Relaxed surfaces of PbIn4MgAl4F30 (P-1)

Miller indices refer to the conventional cell with roughly a = 5.0 Å, b = 5.4 Å, c = 18.4 Å, alpha = 92.3°, beta = 97.8°, gamma = 90.0°. A slab's termination, or an adsorbate's site, needn't be the most stable one. Unless it was free, the lattice is the bulk crystal's, which may come from another functional.

A (001) slab (4 Al, 30 F, 4 In, 1 Mg and 1 Pb atoms), relaxed in r2SCAN+rVV10:
40
Lattice="4.9784 0 0 0.004 5.376 0 0 0 32.3282" pbc="T T F"
F 0.714 0.988 7.251
F 4.02 2.682 8.34
F 3.486 0.16 8.384
Al 4.976 1.156 8.762
In 2.502 3.876 9.006
F 1.397 2.205 9.37
F 0.823 4.98 9.38
F 4.34 1.337 10.5
F 3.267 4.035 10.898
F 1.69 0.344 12.014
F 1.088 3.265 11.999
In 0.026 1.523 12.468
Al 2.529 4.208 12.526
F 3.353 2.687 13.013
F 3.945 5.187 13.042
F 1.795 4.371 14.196
F 0.719 1.684 14.382
F 3.355 1.08 15.595
F 4.235 3.718 15.583
Mg 0.031 1.998 16.164
Pb 2.522 4.686 16.164
F 0.805 0.278 16.745
F 1.686 2.916 16.733
F 4.321 2.312 17.946
F 3.249 5.001 18.132
F 1.687 1.309 19.316
F 1.099 4.185 19.286
Al 2.515 5.164 19.802
In 0.035 2.473 19.86
F 3.952 0.731 20.329
F 3.35 3.652 20.314
F 1.777 5.337 21.43
F 0.7 2.659 21.829
F 4.221 4.393 22.949
F 3.643 1.791 22.958
In 2.538 0.12 23.322
Al 0.064 2.84 23.566
F 1.554 3.836 23.944
F 1.02 1.314 23.988
F 4.327 3.008 25.077

A (001) slab (16 Al, 120 F, 16 In, 4 Mg and 4 Pb atoms), relaxed in r2SCAN+rVV10 with the first 84 atoms held:
160
Lattice="7.3244 0 0 -0.5621 7.3082 0 0 0 50.8234" pbc="T T F"
F 0.889 3.452 16.164
F 4.27 7.106 16.164
F 3.657 2.477 16.458
F -0.286 6.131 16.458
F 1.143 0.9 17.647
F 4.524 4.555 17.647
F 5.911 2.401 17.657
F 1.968 6.055 17.657
In 0.563 2.841 18.117
Al 4.224 2.84 18.132
Al 0.281 6.494 18.132
In 3.944 6.495 18.117
F 3.925 1.123 18.606
F 2.535 3.28 18.595
F -0.018 4.777 18.606
F 5.916 6.934 18.595
F 4.791 3.2 19.806
F 0.848 6.854 19.806
F 0.23 2.221 20.069
F 3.611 5.875 20.069
F 5.062 0.65 21.255
F 2.496 2.17 21.263
F 1.119 4.304 21.255
F 5.878 5.825 21.263
Al 0.814 2.596 21.726
Al 4.195 6.25 21.726
In 4.476 2.59 21.764
In 0.533 6.244 21.764
F 0.547 0.895 22.246
F 6.465 3.027 22.227
F 3.928 4.549 22.246
F 2.522 6.681 22.227
F 1.414 3.003 23.433
F 4.796 6.657 23.433
F 4.105 1.959 23.658
F 0.162 5.613 23.658
F 1.885 0.455 24.828
F 6.614 1.676 24.823
F 5.266 4.11 24.828
F 2.671 5.331 24.823
Pb 1.165 2.275 25.412
Mg 4.827 2.275 25.412
Mg 0.884 5.929 25.412
Pb 4.546 5.929 25.412
F 4.387 0.44 25.996
F 3.039 2.873 26.001
F 0.444 4.094 25.996
F 6.42 6.527 26.001
F 5.549 2.59 27.165
F 1.605 6.244 27.165
F 0.915 1.546 27.39
F 4.296 5.2 27.39
F 5.726 0 28.577
F 3.188 1.523 28.597
F 1.782 3.654 28.577
F 6.569 5.177 28.597
Al 1.515 1.953 29.098
In 5.177 1.959 29.059
In 1.234 5.613 29.059
Al 4.896 5.607 29.098
F 1.21 0.245 29.568
F -0.167 2.379 29.56
F 4.591 3.899 29.568
F 3.214 6.033 29.56
F 2.099 2.328 30.755
F 5.48 5.982 30.755
F 4.863 1.349 31.018
F 0.919 5.003 31.018
F 7.119 1.269 32.228
F 5.729 3.426 32.217
F 3.175 4.923 32.228
F 1.785 7.081 32.217
In 1.766 1.708 32.707
Al 5.429 1.709 32.691
Al 1.486 5.363 32.691
In 5.147 5.362 32.707
F 3.742 2.148 33.167
F 1.186 3.649 33.176
F -0.201 5.802 33.167
F 4.567 7.303 33.176
F 5.997 2.072 34.366
F 2.053 5.726 34.366
F 1.44 1.097 34.659
F 4.821 4.752 34.659
F 4.035 0.236 6.002
F 3.437 3.393 6.428
Pb 3.758 1.669 7.342
F 1.73 1.111 7.534
F 5.841 1.909 7.544
Mg 0.124 1.473 8.417
F 4.16 0.234 8.903
F 0.366 3.354 8.898
F 3.297 2.825 9.171
F 6.553 6.989 9.167
F 5.48 2.837 10.446
F 4.047 5.007 10.365
F 1.423 6.501 10.437
F 0.701 1.436 10.475
Al 3.782 3.279 10.843
In 0.109 3.448 10.903
In 3.424 6.93 10.859
Al -0.264 7.009 10.866
F 2.101 3.772 11.311
F 6.688 5.313 11.278
F 5.943 0.153 11.357
F 3.446 1.578 11.381
F 0.878 0.016 12.545
F 4.318 3.674 12.536
F 7.092 2.749 12.819
F 3.121 6.353 12.829
F 4.558 1.139 14.021
F 2.008 2.651 14.027
F 0.615 4.81 14.004
F 5.384 6.289 14.03
Al 0.321 3.093 14.497
In 3.985 3.08 14.493
In 0.029 6.744 14.509
Al 3.695 6.732 14.494
F 0.015 1.378 14.972
F 5.958 3.529 14.966
F 3.4 5.017 14.985
F 2.007 7.175 14.967
F 2.31 3.186 35.838
F 3.703 1.028 35.856
F -0.247 4.674 35.857
F 5.695 6.825 35.851
Al 2.015 1.472 36.329
In 5.681 1.459 36.315
In 1.725 5.123 36.33
Al 5.389 5.11 36.326
F 0.327 1.914 36.793
F 5.095 3.393 36.82
F 3.703 5.553 36.796
F 1.152 7.065 36.803
F 2.59 1.85 37.994
F 5.943 5.454 38.004
F 5.395 0.879 38.278
F 1.392 4.529 38.288
F 2.264 6.626 39.443
F 0.33 0.742 39.466
F 6.346 2.891 39.545
F 3.609 4.431 39.512
In 5.601 4.755 39.921
Al 5.974 1.195 39.957
In 2.287 1.273 39.964
Al 1.929 4.924 39.98
F 5.01 6.767 40.349
F 4.287 1.702 40.386
F 0.23 5.366 40.377
F 1.663 3.197 40.458
F 6.482 1.214 41.657
F 2.413 5.378 41.652
F 2.112 0.661 41.92
F 5.345 4.849 41.926
Mg 5.586 6.73 42.406
F -0.131 6.294 43.279
F 3.98 7.092 43.29
Pb 1.953 6.535 43.481
F 2.274 4.81 44.396
F 2.237 0.659 44.821
